Relaxed structures: P63mc ZnS(0001)B [4H polytype] on Fd-3m C(111)

4 cells of ZnS(0001)B on 9 of C(111), with [11-20] along [10-1]; the film is strained by −0.6% and −0.6% in the plane and +0.4% along its normal. The learned potential PET-MAD placed the film on the substrate, for up to three pairs of terminations. DFT then relaxed up to 6 Å on each side of the interface, with the rest of the substrate held and the rest of the film rigid, and the same atoms of each slab alone.

The interface (126 C, 9 H, 32 S and 32 Zn atoms), relaxed in r2SCAN+rVV10:
199
Lattice="7.5494 0 0 -3.7747 6.5379 0 0 0 53.76" pbc="T T F"
H 1.26 0.726 7.17
H 3.776 0.726 7.17
H 6.293 0.726 7.17
H 0.002 2.905 7.17
H 2.518 2.905 7.17
H 5.035 2.905 7.17
H -1.257 5.085 7.17
H 1.26 5.085 7.17
H 3.776 5.085 7.17
C 1.259 0.726 8.27
C 3.775 0.726 8.27
C 6.292 0.726 8.27
C 0 2.905 8.27
C 2.517 2.905 8.27
C 5.033 2.905 8.27
C -1.258 5.085 8.27
C 1.259 5.085 8.27
C 3.775 5.085 8.27
C 0.001 1.452 8.754
C 2.517 1.452 8.754
C 5.034 1.452 8.754
C -1.258 3.631 8.754
C 1.259 3.631 8.754
C 3.775 3.631 8.754
C -2.516 5.811 8.754
C 0.001 5.811 8.754
C 2.517 5.811 8.754
C 0 1.452 10.296
C 2.517 1.452 10.296
C 5.033 1.452 10.296
C -1.258 3.632 10.296
C 1.258 3.632 10.296
C 3.775 3.632 10.296
C -2.516 5.811 10.296
C 0 5.811 10.296
C 2.517 5.811 10.296
C 0 0 10.809
C 2.517 0 10.809
C 5.033 0 10.809
C -1.258 2.179 10.809
C 1.259 2.179 10.809
C 3.775 2.179 10.809
C -2.516 4.358 10.809
C 0 4.358 10.809
C 2.517 4.358 10.809
C 0 0 12.346
C 2.517 0 12.346
C 5.033 0 12.346
C -1.258 2.179 12.346
C 1.258 2.179 12.346
C 3.775 2.179 12.346
C -2.517 4.359 12.346
C 0 4.359 12.346
C 2.516 4.359 12.346
C 1.258 0.726 12.86
C 3.775 0.726 12.86
C 6.291 0.726 12.86
C 0 2.906 12.86
C 2.516 2.906 12.86
C 5.033 2.906 12.86
C -1.258 5.085 12.86
C 1.258 5.085 12.86
C 3.775 5.085 12.86
C 1.258 0.726 14.401
C 3.775 0.726 14.401
C 6.291 0.726 14.401
C 0 2.906 14.401
C 2.516 2.906 14.401
C 5.033 2.906 14.401
C -1.258 5.085 14.401
C 1.258 5.085 14.401
C 3.775 5.085 14.401
C 0 1.453 14.915
C 2.517 1.453 14.915
C 5.033 1.453 14.915
C -1.258 3.632 14.915
C 1.258 3.632 14.915
C 3.775 3.632 14.915
C -2.517 5.811 14.915
C 0 5.811 14.915
C 2.517 5.811 14.915
C 0 1.453 16.456
C 2.517 1.453 16.456
C 5.033 1.453 16.456
C -1.258 3.632 16.456
C 1.258 3.632 16.456
C 3.775 3.632 16.456
C -2.517 5.811 16.456
C 0 5.811 16.456
C 2.517 5.811 16.456
C 0 0 16.969
C 2.517 0 16.969
C 5.033 0 16.969
C -1.258 2.179 16.969
C 1.258 2.179 16.969
C 3.775 2.179 16.969
C -2.517 4.359 16.969
C 0 4.359 16.969
C 2.516 4.359 16.969
C 0.003 0.002 18.515
C 2.514 0.003 18.514
C 5.033 0.005 18.513
C -1.26 2.181 18.519
C 1.259 2.175 18.513
C 3.778 2.181 18.519
C -2.515 4.355 18.519
C -0.005 4.356 18.513
C 2.522 4.356 18.513
C 1.258 0.726 19.037
C 3.773 0.733 19.015
C 6.293 0.733 19.015
C -0.003 2.9 19.014
C 2.521 2.9 19.014
C -1.265 5.086 19.015
C 1.258 5.084 18.983
C 3.783 5.084 19.016
C 5.034 2.905 19.063
C 1.259 0.725 20.637
C 3.761 0.717 20.578
C 6.305 0.717 20.578
C 0.014 2.898 20.576
C 2.502 2.899 20.576
C -1.256 5.104 20.578
C 1.259 5.082 20.634
C 3.772 5.102 20.578
C 5.032 2.907 20.694
C 1.258 3.626 20.939
C -0.001 5.813 20.946
C 2.518 5.814 20.946
C 0.01 1.447 21.091
C 2.507 1.448 21.091
C 5.033 1.401 21.105
C -1.211 3.661 21.105
C 3.727 3.66 21.104
C -2.517 5.821 21.091
S 5.032 1.026 22.91
S -0.866 3.859 22.906
S 3.381 3.859 22.905
Zn 1.256 5.115 23.094
Zn -0.197 1.572 23.165
Zn 2.712 1.572 23.165
Zn -2.517 5.579 23.165
S -0.566 1.783 25.512
S 3.082 1.783 25.512
S 1.258 5.09 25.469
S -2.517 5.16 25.512
Zn 5.032 2.908 26.203
Zn 1.258 2.92 26.33
Zn -0.621 6.173 26.33
Zn 3.137 6.173 26.33
S 1.257 2.908 28.629
S 5.032 2.908 28.629
S -0.63 6.177 28.629
S 3.144 6.177 28.629
Zn -0.629 1.818 29.423
Zn 3.145 1.818 29.423
Zn -2.517 5.087 29.423
Zn 1.258 5.087 29.423
S -0.624 1.82 31.745
S 3.15 1.82 31.745
S -2.512 5.089 31.745
S 1.263 5.089 31.745
Zn 1.264 0.73 32.539
Zn 5.038 0.73 32.539
Zn -0.624 3.999 32.539
Zn 3.151 3.999 32.539
S 1.265 0.731 34.87
S 5.04 0.731 34.87
S -0.622 4 34.87
S 3.153 4 34.87
Zn -0.623 1.821 35.664
Zn 3.152 1.821 35.664
Zn -2.51 5.09 35.664
Zn 1.264 5.09 35.664
S -0.628 1.819 37.985
S 3.147 1.819 37.985
S -2.515 5.088 37.985
S 1.259 5.088 37.985
Zn 1.259 2.909 38.778
Zn 5.034 2.909 38.778
Zn -0.628 6.178 38.778
Zn 3.146 6.178 38.778
S 1.256 2.911 41.056
S 5.032 2.992 41.121
S -0.698 6.139 41.121
S 3.217 6.142 41.121
Zn -0.643 1.815 41.772
Zn 3.157 1.815 41.768
Zn 1.26 5.106 41.763
Zn -2.516 5.09 42.27
S -0.625 1.824 44.076
S 3.134 1.822 44.072
S 1.261 5.087 44.067
Zn 5.03 0.735 44.3
S -2.518 5.088 44.712
Zn 1.256 1.002 45.209
Zn -0.403 3.876 45.191
Zn 2.919 3.871 45.197
S 1.258 2.922 46.637

The strained slab of P63mc ZnS(0001)B [4H polytype] alone (32 S and 32 Zn atoms), relaxed in r2SCAN+rVV10:
64
Lattice="7.5494 0 0 -3.7747 6.5379 0 0 0 38.4" pbc="T T F"
S 5.028 0.682 7.016
S -0.592 4.024 7.017
S 3.098 4.024 7.016
Zn 1.253 5.09 7.925
Zn -1.025 2.045 7.969
Zn 3.531 2.046 7.969
Zn -2.521 4.637 7.969
S -0.617 1.807 10.235
S 3.124 1.807 10.235
S -2.521 5.105 10.235
S 1.254 5.086 10.264
Zn 1.254 2.927 11.034
Zn 5.028 2.906 11.047
Zn -0.615 6.165 11.034
Zn 3.124 6.165 11.034
S 1.255 2.902 13.364
S 5.03 2.902 13.364
S -0.632 6.171 13.364
S 3.142 6.171 13.364
Zn -0.631 1.812 14.158
Zn 3.143 1.812 14.158
Zn -2.519 5.081 14.158
Zn 1.256 5.081 14.158
S -0.627 1.814 16.48
S 3.148 1.814 16.48
S -2.514 5.083 16.48
S 1.261 5.083 16.48
Zn 1.261 0.724 17.274
Zn 5.036 0.724 17.274
Zn -0.626 3.993 17.274
Zn 3.149 3.993 17.274
S 1.263 0.726 19.605
S 5.038 0.726 19.605
S -0.624 3.994 19.605
S 3.15 3.994 19.605
Zn -0.625 1.816 20.399
Zn 3.149 1.816 20.399
Zn -2.513 5.085 20.399
Zn 1.262 5.085 20.399
S -0.63 1.814 22.72
S 3.145 1.814 22.72
S -2.517 5.083 22.72
S 1.257 5.083 22.72
Zn 1.257 2.904 23.513
Zn 5.031 2.904 23.513
Zn -0.631 6.173 23.513
Zn 3.144 6.173 23.513
S 1.253 2.905 25.791
S 5.03 2.986 25.856
S -0.7 6.134 25.857
S 3.215 6.136 25.856
Zn -0.646 1.809 26.507
Zn 3.155 1.809 26.503
Zn 1.257 5.1 26.498
Zn -2.518 5.084 27.005
S -0.628 1.818 28.811
S 3.132 1.817 28.807
S 1.258 5.081 28.802
Zn 5.028 0.729 29.035
S -2.52 5.083 29.447
Zn 1.253 0.997 29.944
Zn -0.406 3.87 29.926
Zn 2.917 3.865 29.932
S 1.255 2.917 31.372

The strained slab of P63mc ZnS(0001)B [4H polytype] alone (32 S and 32 Zn atoms), relaxed in r2SCAN+rVV10:
64
Lattice="7.5494 0 0 -3.7747 6.5379 0 0 0 38.4" pbc="T T F"
S -0.678 1.843 6.853
S 3.187 1.843 6.854
S -2.521 5.034 6.853
Zn 1.254 2.455 7.803
Zn 5.029 2.907 7.778
Zn -1.024 6.401 7.803
Zn 3.532 6.402 7.804
S 1.256 2.908 10.078
S 5.031 2.904 10.12
S -0.626 6.17 10.077
S 3.139 6.17 10.078
Zn -0.641 1.82 10.882
Zn 3.154 1.819 10.882
Zn -2.518 5.071 10.882
Zn 1.256 5.082 10.874
S -0.626 1.807 13.203
S 3.148 1.807 13.203
S -2.513 5.076 13.203
S 1.261 5.076 13.203
Zn 1.261 0.718 13.996
Zn 5.036 0.718 13.996
Zn -0.626 3.987 13.996
Zn 3.148 3.987 13.996
S 1.259 0.719 16.324
S 5.034 0.719 16.324
S -0.628 3.988 16.324
S 3.147 3.988 16.324
Zn -0.628 1.808 17.118
Zn 3.147 1.808 17.118
Zn -2.515 5.077 17.118
Zn 1.259 5.077 17.118
S -0.624 1.805 19.44
S 3.151 1.805 19.44
S -2.511 5.074 19.44
S 1.263 5.074 19.44
Zn 1.263 2.894 20.235
Zn 5.038 2.894 20.235
Zn -0.624 6.163 20.235
Zn 3.151 6.163 20.235
S 1.265 2.893 22.565
S 5.04 2.893 22.565
S -0.622 6.162 22.565
S 3.153 6.162 22.565
Zn -0.622 1.804 23.36
Zn 3.152 1.804 23.36
Zn -2.509 5.073 23.36
Zn 1.265 5.073 23.36
S 3.097 1.838 25.649
S -0.609 1.845 25.674
S -2.437 5.031 25.74
S 1.236 5.039 25.674
Zn 5.026 0.723 26.273
Zn 1.228 0.694 26.462
Zn 3.151 4.027 26.462
Zn -0.555 3.943 26.719
S 4.99 0.745 28.525
S 1.18 0.715 28.818
S 3.108 4.058 28.818
Zn 3.118 1.824 28.924
S -0.464 3.889 29.146
Zn -2.415 5.018 29.175
Zn -0.834 1.535 29.931
Zn 1.4 5.397 29.931
S 6.201 0.051 31.539
